Relaxed structures from a DFT study of these cases:
- (cyclopentadienyl)tris(dimethylamido)hafnium adsorbed on a full inhibitor layer of methanethiol (bound by MeSH → CH3S* + ½ H2; 6.1 per nm²) on bare Cu(111)
- the reaction HfCp(NMe2)3 → C11H22HfN3* + H* (by C-H scission; HfCp(NMe2)3 = (cyclopentadienyl)tris(dimethylamido)hafnium) at a full inhibitor layer of methanethiol (bound by MeSH → CH3S* + ½ H2; 6.1 per nm²) on bare Cu(111)
- (cyclopentadienyl)tris(dimethylamido)hafnium adsorbed on a full inhibitor layer of methanethiol (bound by MeSH → CH3S* + ½ H2; 6.1 per nm²), less one molecule per cell, on bare Cu(111)
- the reaction HfCp(NMe2)3 → C11H22HfN3* + H* (by C-H scission; HfCp(NMe2)3 = (cyclopentadienyl)tris(dimethylamido)hafnium) at a full inhibitor layer of methanethiol (bound by MeSH → CH3S* + ½ H2; 6.1 per nm²), less one molecule per cell, on bare Cu(111)
- the reaction [CH3S]* + HfCp(NMe2)3 → NMe2* + [CH3S]Hf(C5H5)(NMe2)2 (HfCp(NMe2)3 = (cyclopentadienyl)tris(dimethylamido)hafnium) at a full inhibitor layer of methanethiol (bound by MeSH → CH3S* + ½ H2; 6.1 per nm²), less one molecule per cell, on bare Cu(111)
- the reaction HfCp(NMe2)3 → Hf(C5H5)(NMe2)2* + NMe2* (HfCp(NMe2)3 = (cyclopentadienyl)tris(dimethylamido)hafnium) at a full inhibitor layer of methanethiol (bound by MeSH → CH3S* + ½ H2; 6.1 per nm²), less one molecule per cell, on bare Cu(111)

They can include metastable forms and reference structures, such as a clean host or a free molecule. Learned potentials proposed many of the starting structures, and made any amorphous part.

A slab (C20Cu108H50HfN3S9), relaxed in r2SCAN+rVV10 with the first 54 atoms held:
191
Lattice="13.0813 0 0 -6.5407 11.3288 0 0 0 30" pbc="T T F"
Cu 2.907 0 6
Cu 7.267 0 6
Cu 11.628 0 6
Cu 0.727 1.259 6
Cu 5.087 1.259 6
Cu 9.448 1.259 6
Cu -1.454 2.518 6
Cu 2.907 2.518 6
Cu 7.267 2.518 6
Cu 0.727 3.776 6
Cu 5.087 3.776 6
Cu 9.448 3.776 6
Cu -1.454 5.035 6
Cu 2.907 5.035 6
Cu 7.267 5.035 6
Cu -3.634 6.294 6
Cu 0.727 6.294 6
Cu 5.087 6.294 6
Cu -1.454 7.553 6
Cu 2.907 7.553 6
Cu 7.267 7.553 6
Cu -3.634 8.811 6
Cu 0.727 8.811 6
Cu 5.087 8.811 6
Cu -5.814 10.07 6
Cu -1.453 10.07 6
Cu 2.907 10.07 6
Cu 1.454 0 8.056
Cu 5.814 0 8.056
Cu 10.174 0 8.056
Cu -0.727 1.259 8.056
Cu 3.634 1.259 8.056
Cu 7.994 1.259 8.056
Cu 1.454 2.518 8.056
Cu 5.814 2.518 8.056
Cu 10.174 2.518 8.056
Cu -0.727 3.776 8.056
Cu 3.634 3.776 8.056
Cu 7.994 3.776 8.056
Cu -2.907 5.035 8.056
Cu 1.454 5.035 8.056
Cu 5.814 5.035 8.056
Cu -0.727 6.294 8.056
Cu 3.634 6.294 8.056
Cu 7.994 6.294 8.056
Cu -2.907 7.553 8.056
Cu 1.454 7.553 8.056
Cu 5.814 7.553 8.056
Cu -5.087 8.811 8.056
Cu -0.727 8.811 8.056
Cu 3.634 8.811 8.056
Cu -2.907 10.07 8.056
Cu 1.454 10.07 8.056
Cu 5.814 10.07 8.056
Cu 4.344 -0.001 10.108
Cu 6.525 1.233 10.121
Cu 2.187 1.258 10.104
Cu 10.887 1.251 10.122
Cu -0.008 2.506 10.081
Cu 4.369 2.522 10.083
Cu 8.723 2.5 10.08
Cu 2.171 3.77 10.13
Cu 6.531 3.781 10.117
Cu 10.885 3.763 10.115
Cu -0.009 5.027 10.141
Cu 4.343 5.03 10.115
Cu 8.707 5.019 10.136
Cu -2.173 6.27 10.082
Cu 2.161 6.276 10.078
Cu 6.537 6.288 10.09
Cu -0.012 7.547 10.148
Cu 4.35 7.533 10.106
Cu 8.728 7.537 10.107
Cu -2.199 8.792 10.108
Cu 2.157 8.81 10.113
Cu 6.54 8.806 10.103
Cu -4.355 10.064 10.08
Cu -0.001 10.057 10.077
Cu 4.353 10.057 10.087
Cu 2.167 11.323 10.128
Cu 6.532 11.318 10.11
Cu 11.668 0.016 12.148
Cu 0.78 1.227 12.101
Cu 2.945 2.52 12.141
Cu 7.251 2.505 12.076
Cu 11.609 2.508 12.132
Cu -3.604 6.278 12.134
Cu 5.057 6.286 12.149
Cu 2.877 7.534 12.091
Cu 7.32 7.563 12.11
Cu 5.133 8.741 12.116
Cu 2.887 10.043 12.134
Cu -5.779 10.057 12.134
Cu -1.47 10.063 12.071
Cu 2.901 0.01 12.178
Cu 7.216 0.011 12.182
Cu 5.065 1.209 12.162
Cu 9.402 1.229 12.185
Cu 0.738 3.77 12.167
Cu 5.087 3.796 12.166
Cu 9.397 3.771 12.168
Cu -1.479 4.996 12.17
Cu 2.924 5.042 12.169
Cu 7.267 5.016 12.195
Cu 0.706 6.329 12.182
Cu -1.501 7.591 12.168
Cu -3.65 8.784 12.176
Cu 0.678 8.805 12.198
S 4.347 10.096 13.835
S -0.067 2.525 13.893
S 6.444 6.275 13.918
S 4.494 2.484 13.98
S 9.387 2.521 14.05
S 1.953 5.852 14.031
S -1.897 6.288 13.997
S -4.143 10.068 14.025
S 0.719 10.092 14.068
H 7.141 3.232 14.698
H 3.829 7.264 14.712
H -1.4 9.198 14.848
H 9.172 5.263 14.888
H -1.405 10.985 14.858
H 7.396 1.494 14.968
C 7.849 2.482 15.044
H -3.97 7.043 15.04
H 2.254 8.042 15.031
H 6.845 9.258 14.972
H -6.165 11.043 14.952
H 2.542 1.561 15.09
H 2.522 3.352 15.094
C -3.34 6.159 15.132
C 2.811 7.105 15.065
C -5.604 10.128 15.143
C -0.816 10.092 15.067
C 3.139 2.463 15.225
H 10.174 0.421 15.418
H -0.064 4.41 15.407
H 5.328 4.713 15.395
C -0.44 3.39 15.468
C 3.964 10.714 15.509
H -1.522 3.381 15.602
C 5.995 5.563 15.55
H 3.172 10.095 15.929
H 6.91 5.245 16.049
H 8.128 2.684 16.08
H -2.935 6.079 16.142
H 5.504 6.34 16.134
H 2.82 6.71 16.082
H -0.507 10.089 16.114
H 4.87 10.646 16.111
H 3.614 2.469 16.206
H -5.215 10.121 16.162
H 0.054 2.837 16.267
H 0.354 7.465 16.291
H -2.983 8.775 16.597
H 5.751 1.561 16.809
H -1.326 7.456 16.797
H 7.885 0.159 16.882
H 3.388 0.036 17.144
C -0.309 7.306 17.153
H -0.203 6.249 17.447
C -3.11 9.194 17.585
C 5.763 1.448 17.906
C -3.211 10.571 17.874
C 7.726 0.108 17.969
H 2.107 8.112 17.979
N 6.315 0.177 18.314
H 4.743 1.571 18.272
H 6.36 2.282 18.305
N 0.002 8.195 18.254
H 1.636 10.506 18.322
H 8.287 0.94 18.423
C 1.34 7.905 18.744
C -3.21 8.48 18.804
H -3.153 7.407 18.917
H 1.439 6.843 19.016
Hf -1.056 9.78 19.028
C -3.376 10.716 19.271
H 1.573 8.503 19.627
H 3.074 0.319 19.812
C -3.38 9.421 19.848
H -3.483 9.196 20.899
N -0.312 9.813 20.926
H 6.934 0.449 21.032
H -0.897 7.806 21.171
C 0.249 10.912 21.679
C -0.493 8.64 21.755
H 1.223 10.64 22.114
H 0.462 8.301 22.185
H -0.401 11.211 22.516
H -1.18 8.826 22.596

A slab (C20Cu108H50HfN3S9), relaxed in r2SCAN+rVV10 with the first 54 atoms held:
191
Lattice="13.0813 0 0 -6.5407 11.3288 0 0 0 30" pbc="T T F"
Cu 2.907 0 6
Cu 7.267 0 6
Cu 11.628 0 6
Cu 0.727 1.259 6
Cu 5.087 1.259 6
Cu 9.448 1.259 6
Cu -1.454 2.518 6
Cu 2.907 2.518 6
Cu 7.267 2.518 6
Cu 0.727 3.776 6
Cu 5.087 3.776 6
Cu 9.448 3.776 6
Cu -1.454 5.035 6
Cu 2.907 5.035 6
Cu 7.267 5.035 6
Cu -3.634 6.294 6
Cu 0.727 6.294 6
Cu 5.087 6.294 6
Cu -1.454 7.553 6
Cu 2.907 7.553 6
Cu 7.267 7.553 6
Cu -3.634 8.811 6
Cu 0.727 8.811 6
Cu 5.087 8.811 6
Cu -5.814 10.07 6
Cu -1.453 10.07 6
Cu 2.907 10.07 6
Cu 1.454 0 8.056
Cu 5.814 0 8.056
Cu 10.174 0 8.056
Cu -0.727 1.259 8.056
Cu 3.634 1.259 8.056
Cu 7.994 1.259 8.056
Cu 1.454 2.518 8.056
Cu 5.814 2.518 8.056
Cu 10.174 2.518 8.056
Cu -0.727 3.776 8.056
Cu 3.634 3.776 8.056
Cu 7.994 3.776 8.056
Cu -2.907 5.035 8.056
Cu 1.454 5.035 8.056
Cu 5.814 5.035 8.056
Cu -0.727 6.294 8.056
Cu 3.634 6.294 8.056
Cu 7.994 6.294 8.056
Cu -2.907 7.553 8.056
Cu 1.454 7.553 8.056
Cu 5.814 7.553 8.056
Cu -5.087 8.811 8.056
Cu -0.727 8.811 8.056
Cu 3.634 8.811 8.056
Cu -2.907 10.07 8.056
Cu 1.454 10.07 8.056
Cu 5.814 10.07 8.056
Cu 6.526 1.234 10.118
Cu 2.19 1.258 10.1
Cu 10.889 1.252 10.122
Cu -0.009 2.506 10.078
Cu 4.369 2.522 10.08
Cu 8.724 2.499 10.078
Cu 2.17 3.77 10.13
Cu 6.531 3.782 10.118
Cu 10.885 3.765 10.118
Cu -0.009 5.026 10.143
Cu 4.343 5.03 10.113
Cu 8.704 5.017 10.136
Cu -2.173 6.269 10.078
Cu 2.161 6.276 10.075
Cu 6.535 6.287 10.087
Cu -0.011 7.547 10.147
Cu 4.35 7.534 10.105
Cu 8.729 7.536 10.099
Cu -2.197 8.79 10.105
Cu 2.159 8.809 10.112
Cu 6.54 8.807 10.1
Cu -4.355 10.064 10.077
Cu 0 10.057 10.075
Cu 4.353 10.058 10.085
Cu -2.196 11.327 10.104
Cu 2.168 11.324 10.127
Cu 6.532 11.318 10.107
Cu 11.672 0.018 12.143
Cu 0.783 1.229 12.091
Cu 2.944 2.519 12.138
Cu 7.252 2.507 12.076
Cu 11.61 2.511 12.134
Cu -3.608 6.277 12.124
Cu 5.056 6.284 12.148
Cu 2.876 7.533 12.09
Cu 7.321 7.56 12.096
Cu 5.136 8.74 12.115
Cu 2.883 10.042 12.13
Cu -5.778 10.056 12.133
Cu -1.47 10.059 12.067
Cu 2.902 0.01 12.172
Cu 7.215 0.011 12.18
Cu 5.066 1.206 12.154
Cu 9.404 1.227 12.184
Cu 0.736 3.764 12.171
Cu 5.088 3.795 12.161
Cu 9.393 3.772 12.171
Cu -1.482 4.998 12.172
Cu 2.924 5.04 12.164
Cu 7.262 5.024 12.205
Cu 0.706 6.325 12.179
Cu -1.503 7.587 12.164
Cu -3.65 8.78 12.167
Cu 0.677 8.803 12.196
S 4.348 10.099 13.824
S -0.072 2.518 13.901
S 6.421 6.285 13.93
S 4.488 2.476 13.969
S 9.39 2.516 14.048
S 1.961 5.862 14.024
S -1.882 6.297 13.999
S -4.154 10.064 14.013
S 0.711 10.089 14.063
H 7.144 3.215 14.711
H 3.817 7.292 14.726
H -1.393 9.169 14.849
H -1.428 10.956 14.845
H 9.16 5.286 14.853
H 7.403 1.474 14.962
C 7.854 2.463 15.047
H -3.966 7.067 15.011
H 2.23 8.049 15.04
H 6.84 9.261 14.977
H -6.164 11.048 14.959
H 2.544 1.552 15.093
H 2.537 3.343 15.118
C -3.346 6.175 15.109
C 2.799 7.118 15.072
C -5.606 10.13 15.145
C -0.824 10.074 15.061
C 3.149 2.448 15.231
H 5.339 4.64 15.342
H 10.287 0.448 15.43
H -0.017 4.428 15.387
C -0.431 3.424 15.459
C 5.961 5.515 15.534
C 3.985 10.715 15.505
H -1.514 3.456 15.58
H 3.134 10.156 15.892
H 8.137 2.656 16.084
H 6.876 5.229 16.052
H -2.959 6.088 16.125
H 5.418 6.255 16.119
H 2.806 6.716 16.085
H -0.516 10.085 16.11
H 4.869 10.556 16.123
H 3.637 2.439 16.206
H -5.208 10.12 16.159
H 0.033 2.865 16.271
H 0.354 7.321 16.379
H -2.979 8.771 16.589
H -1.343 7.421 16.815
H 7.889 0.121 16.89
H 5.791 1.537 16.865
H 3.411 0.03 17.159
C -0.352 7.224 17.215
H -0.318 6.171 17.543
C -3.116 9.182 17.579
C -3.208 10.557 17.88
C 7.739 0.021 17.975
C 5.8 1.397 17.959
H 2.069 7.948 18.079
N 6.333 0.108 18.335
H 4.782 1.526 18.328
N -0.033 8.127 18.303
H 1.627 10.392 18.279
H 6.41 2.211 18.38
H 8.322 0.818 18.464
C 1.28 7.801 18.834
C -3.244 8.457 18.788
H -3.2 7.382 18.892
H 1.329 6.746 19.148
Hf -1.079 9.732 19.051
C -3.393 10.691 19.275
H 1.519 8.422 19.699
H 3.057 0.289 19.824
C -3.418 9.39 19.839
H -3.539 9.156 20.886
H 6.987 0.362 21.023
N -0.354 9.761 20.955
H -1.041 7.792 21.236
C 0.284 10.836 21.681
C -0.568 8.604 21.798
H 1.26 10.52 22.083
H 0.383 8.213 22.193
H -0.321 11.171 22.538
H -1.209 8.834 22.664

A slab (C20Cu108H50HfN3S9), relaxed in r2SCAN+rVV10 with the first 54 atoms held:
191
Lattice="13.0813 0 0 -6.5407 11.3288 0 0 0 30" pbc="T T F"
Cu 2.907 0 6
Cu 7.267 0 6
Cu 11.628 0 6
Cu 0.727 1.259 6
Cu 5.087 1.259 6
Cu 9.448 1.259 6
Cu -1.454 2.518 6
Cu 2.907 2.518 6
Cu 7.267 2.518 6
Cu 0.727 3.776 6
Cu 5.087 3.776 6
Cu 9.448 3.776 6
Cu -1.454 5.035 6
Cu 2.907 5.035 6
Cu 7.267 5.035 6
Cu -3.634 6.294 6
Cu 0.727 6.294 6
Cu 5.087 6.294 6
Cu -1.454 7.553 6
Cu 2.907 7.553 6
Cu 7.267 7.553 6
Cu -3.634 8.811 6
Cu 0.727 8.811 6
Cu 5.087 8.811 6
Cu -5.814 10.07 6
Cu -1.453 10.07 6
Cu 2.907 10.07 6
Cu 1.454 0 8.056
Cu 5.814 0 8.056
Cu 10.174 0 8.056
Cu -0.727 1.259 8.056
Cu 3.634 1.259 8.056
Cu 7.994 1.259 8.056
Cu 1.454 2.518 8.056
Cu 5.814 2.518 8.056
Cu 10.174 2.518 8.056
Cu -0.727 3.776 8.056
Cu 3.634 3.776 8.056
Cu 7.994 3.776 8.056
Cu -2.907 5.035 8.056
Cu 1.454 5.035 8.056
Cu 5.814 5.035 8.056
Cu -0.727 6.294 8.056
Cu 3.634 6.294 8.056
Cu 7.994 6.294 8.056
Cu -2.907 7.553 8.056
Cu 1.454 7.553 8.056
Cu 5.814 7.553 8.056
Cu -5.087 8.811 8.056
Cu -0.727 8.811 8.056
Cu 3.634 8.811 8.056
Cu -2.907 10.07 8.056
Cu 1.454 10.07 8.056
Cu 5.814 10.07 8.056
Cu 2.164 1.241 10.126
Cu 10.879 1.239 10.068
Cu 6.527 1.275 10.104
Cu 0.008 2.501 10.076
Cu 4.351 2.502 10.087
Cu 8.695 2.524 10.069
Cu 2.164 3.75 10.114
Cu -2.179 3.774 10.07
Cu 6.53 3.763 10.142
Cu -0.001 5.024 10.124
Cu 4.347 5.014 10.123
Cu 8.712 5.044 10.094
Cu -2.168 6.294 10.081
Cu 2.187 6.282 10.089
Cu 6.534 6.278 10.113
Cu 0.002 7.544 10.133
Cu 4.353 7.538 10.122
Cu 8.714 7.539 10.145
Cu -2.176 8.804 10.104
Cu 6.527 8.803 10.116
Cu -4.379 10.039 10.087
Cu 4.338 10.032 10.13
Cu -0.001 10.067 10.101
Cu -2.198 11.299 10.112
Cu 2.184 11.291 10.079
Cu 6.538 11.312 10.108
Cu 2.158 8.821 10.173
Cu 11.59 2.477 12.048
Cu 7.289 0.029 12.082
Cu 11.592 0.008 12.085
Cu 5.084 1.197 12.105
Cu 9.453 1.26 12.086
Cu 9.494 3.757 12.065
Cu -1.466 4.967 12.122
Cu 5.048 6.21 12.133
Cu 0.719 6.277 12.142
Cu 2.897 7.595 12.135
Cu -3.589 8.799 12.143
Cu -3.663 11.286 12.14
Cu 0.658 1.227 12.181
Cu 2.879 2.454 12.151
Cu 0.678 3.753 12.175
Cu 5.09 3.754 12.166
Cu 2.888 4.951 12.152
Cu 7.289 5.042 12.164
Cu -3.595 6.28 12.157
Cu 7.32 7.544 12.163
Cu -1.445 7.566 12.16
Cu 0.716 8.812 12.235
Cu 5.072 8.844 12.181
Cu -1.444 10.073 12.167
Cu 7.208 10.098 12.167
Cu 7.27 2.505 12.283
Cu 2.917 10.099 12.31
H 8.045 1.154 13.032
S 4.284 2.564 13.918
S 2.147 6.179 13.9
S -2.031 6.281 13.946
S 5.835 7.515 13.866
S -4.392 9.989 13.948
S 7.928 3.942 14.023
S -0.18 9.945 14.041
S 0.489 2.494 14.051
H 11.129 2.343 14.222
S 3.523 10.445 14.577
C -1.134 2.669 14.875
H 3.781 0.022 15.126
H 8.102 0.487 15.076
H -1.293 3.721 15.114
H 5.927 4.758 15.129
H -3.784 7.513 15.077
H -2.094 8.912 15.114
H 2.129 0.691 15.24
H 9.634 1.388 15.167
H 9.099 5.745 15.247
H 3.601 8.172 15.21
C -3.271 6.57 15.269
C -3.81 11.112 15.281
C 6.775 4.149 15.435
H 3.672 4.372 15.406
C 1.19 5.768 15.413
H 0.21 6.24 15.352
H 1.95 8.8 15.352
C -1.074 9.127 15.418
C 9.103 0.501 15.514
C 3.61 3.286 15.468
H 1.07 4.684 15.45
H 7.081 8.734 15.516
C 3.001 9.015 15.544
H 2.571 2.978 15.566
C 6.452 7.844 15.56
H -0.566 8.203 15.689
H -1.129 2.054 15.776
H 6.439 3.162 15.752
H 7.034 6.986 15.891
H 7.319 4.635 16.246
H -2.744 6.602 16.224
H 5.602 8.004 16.223
H -3.958 10.596 16.231
H 6.324 11.055 16.184
H 4.204 2.911 16.3
H 1.752 6.126 16.276
H -1.07 9.818 16.261
H 9.432 3.59 16.387
H 3.178 9.23 16.599
N 9.095 0.352 16.917
H 0.839 1.891 16.94
H 1.12 10.103 17.018
H 6.98 0.4 17.095
H 5.039 10.365 17.173
C 5.965 10.947 17.218
C 9.689 3.538 17.438
H -1.214 3.961 17.426
C 1.298 11.113 17.401
H 6.707 10.355 17.775
N 12.282 0.911 17.855
C 0.443 1.647 17.938
C -2.106 3.727 17.986
Hf 10.34 1.269 18.329
H 7.752 3.009 18.408
H 1.213 1.052 18.451
H 0.315 2.575 18.493
C 8.807 3.224 18.504
H 1.303 11.048 18.49
C 10.9 3.521 19.383
C 9.556 3.218 19.706
H 5.357 10.424 19.847
N 10.045 0.085 19.971
H -1.361 3.577 20.083
H 8.134 0.831 20.461
C 4.486 10.485 20.5
H 4.061 9.475 20.599
H 9.177 3.012 20.694
C 8.896 0.15 20.847
H 1.883 10.491 20.96
H 4.834 10.788 21.5
H 9.169 0.494 21.858

A slab (C20Cu108H50HfN3S9), relaxed in r2SCAN+rVV10 with the first 54 atoms held:
191
Lattice="13.0813 0 0 -6.5407 11.3288 0 0 0 30" pbc="T T F"
Cu 2.907 0 6
Cu 7.267 0 6
Cu 11.628 0 6
Cu 0.727 1.259 6
Cu 5.087 1.259 6
Cu 9.448 1.259 6
Cu -1.454 2.518 6
Cu 2.907 2.518 6
Cu 7.267 2.518 6
Cu 0.727 3.776 6
Cu 5.087 3.776 6
Cu 9.448 3.776 6
Cu -1.454 5.035 6
Cu 2.907 5.035 6
Cu 7.267 5.035 6
Cu -3.634 6.294 6
Cu 0.727 6.294 6
Cu 5.087 6.294 6
Cu -1.454 7.553 6
Cu 2.907 7.553 6
Cu 7.267 7.553 6
Cu -3.634 8.811 6
Cu 0.727 8.811 6
Cu 5.087 8.811 6
Cu -5.814 10.07 6
Cu -1.453 10.07 6
Cu 2.907 10.07 6
Cu 1.454 0 8.056
Cu 5.814 0 8.056
Cu 10.174 0 8.056
Cu -0.727 1.259 8.056
Cu 3.634 1.259 8.056
Cu 7.994 1.259 8.056
Cu 1.454 2.518 8.056
Cu 5.814 2.518 8.056
Cu 10.174 2.518 8.056
Cu -0.727 3.776 8.056
Cu 3.634 3.776 8.056
Cu 7.994 3.776 8.056
Cu -2.907 5.035 8.056
Cu 1.454 5.035 8.056
Cu 5.814 5.035 8.056
Cu -0.727 6.294 8.056
Cu 3.634 6.294 8.056
Cu 7.994 6.294 8.056
Cu -2.907 7.553 8.056
Cu 1.454 7.553 8.056
Cu 5.814 7.553 8.056
Cu -5.087 8.811 8.056
Cu -0.727 8.811 8.056
Cu 3.634 8.811 8.056
Cu -2.907 10.07 8.056
Cu 1.454 10.07 8.056
Cu 5.814 10.07 8.056
Cu 2.183 1.242 10.091
Cu 6.524 1.238 10.097
Cu 10.901 1.274 10.13
Cu -0.023 2.535 10.06
Cu 4.355 2.501 10.095
Cu 8.737 2.519 10.087
Cu 2.153 3.752 10.11
Cu 6.542 3.783 10.096
Cu 4.352 5.011 10.08
Cu -2.18 6.268 10.081
Cu 2.153 6.288 10.09
Cu 6.55 6.281 10.075
Cu -0.004 7.531 10.126
Cu 4.332 7.54 10.112
Cu 8.717 7.528 10.132
Cu -2.187 8.782 10.121
Cu 2.174 8.797 10.14
Cu 6.531 8.772 10.122
Cu -4.352 10.049 10.077
Cu -0.002 10.053 10.087
Cu 4.361 10.059 10.078
Cu -2.187 11.307 10.137
Cu 2.196 11.326 10.116
Cu 6.516 11.309 10.079
Cu 10.887 3.792 10.162
Cu -0.03 5.035 10.153
Cu 8.721 5.013 10.159
Cu 0.694 1.239 12.024
Cu 11.623 0.03 12.149
Cu 7.328 0.053 12.101
Cu -1.425 2.529 12.145
Cu 7.264 2.531 12.053
Cu 0.766 3.756 12.139
Cu 5.119 3.802 12.124
Cu 2.925 5.01 12.069
Cu -3.604 6.26 12.145
Cu 5.082 6.258 12.062
Cu -1.437 7.472 12.129
Cu 5.073 8.747 12.149
Cu -1.494 10.029 12.136
Cu 2.945 10.056 12.148
Cu 7.243 10.066 12.072
Cu 2.833 0.023 12.168
Cu 5.103 1.241 12.184
Cu 9.45 1.279 12.178
Cu 2.869 2.49 12.151
Cu 7.245 5.021 12.2
Cu 0.739 6.236 12.181
Cu 2.935 7.499 12.227
Cu 7.236 7.558 12.185
Cu -3.678 8.78 12.161
Cu 0.734 8.792 12.158
Cu 9.422 3.765 12.251
S -0.029 10.141 13.841
S 4.281 2.497 13.919
S -2.135 6.124 13.857
S -0.316 3.168 14.032
S -3.714 10.061 14.025
S 4.534 10.069 13.958
S 7.187 6.313 14.076
S 1.764 6.874 14.099
S 9.311 2.392 14.188
H 1.251 1.344 14.396
H 4.773 6.691 14.366
H 7.187 1.388 14.7
H 3.249 4.992 14.652
H 7.009 10.112 14.736
H 7.077 3.16 14.833
Cu 10.713 4.067 14.778
C 0.367 1.716 14.92
H -0.391 0.933 14.967
C 7.697 2.289 15.046
C 5.615 6.436 15.015
H -2.604 8.196 14.991
C 2.387 5.474 15.11
H 2.635 11.031 15.113
H 1.584 4.743 15.205
H 2.625 9.236 15.189
C -5.125 9.79 15.164
C -2.562 7.15 15.287
C 3.239 10.135 15.26
H 3.783 0.633 15.372
H 7.902 8.719 15.367
C 4.188 1.634 15.534
H 5.428 5.482 15.509
C -0.208 9.664 15.601
H -3.537 6.839 15.659
H 0.074 8.615 15.695
H 5.722 7.228 15.758
H 0.658 2.023 15.927
H -1.247 9.824 15.887
H 5.193 1.573 15.953
H 7.89 2.214 16.118
H 2.665 5.87 16.089
H -1.801 7.005 16.051
H -4.923 10.346 16.082
H 3.544 2.216 16.194
H 7.955 4.63 16.152
H 3.752 10.176 16.221
H 0.455 10.291 16.197
H -0.013 3.909 16.476
H 11.421 2.114 16.56
H -0.473 5.567 16.779
N -2.059 4.166 16.983
H 7.766 7.121 17.023
C -0.639 4.54 17.11
C 7.841 4.916 17.187
H 9.876 2.412 17.33
C 10.921 2.73 17.313
H -2.697 9.016 17.484
C 7.749 6.244 17.651
H -0.566 7.816 17.922
H -0.273 4.426 18.145
H 11.379 2.501 18.286
H 7.829 2.982 18.304
C 7.79 4.062 18.317
H -4.167 8.482 18.303
C -3.086 8.538 18.395
Hf 9.935 5.308 18.494
N -2.498 7.23 18.591
C -1.062 7.377 18.8
H -0.58 6.419 19.008
C 7.653 6.217 19.063
H -2.847 9.204 19.237
C 7.671 4.866 19.476
H 7.595 7.075 19.716
H -0.859 8.035 19.657
H 9.78 2.619 19.898
N -2.424 4.512 20.236
H 7.623 4.512 20.494
C 10.294 3.18 20.681
H 11.181 2.598 20.97
H -1.627 6.279 21.06
C -1.839 5.249 21.34
H 9.629 3.216 21.558
H -0.9 4.784 21.676
H -2.516 5.271 22.208
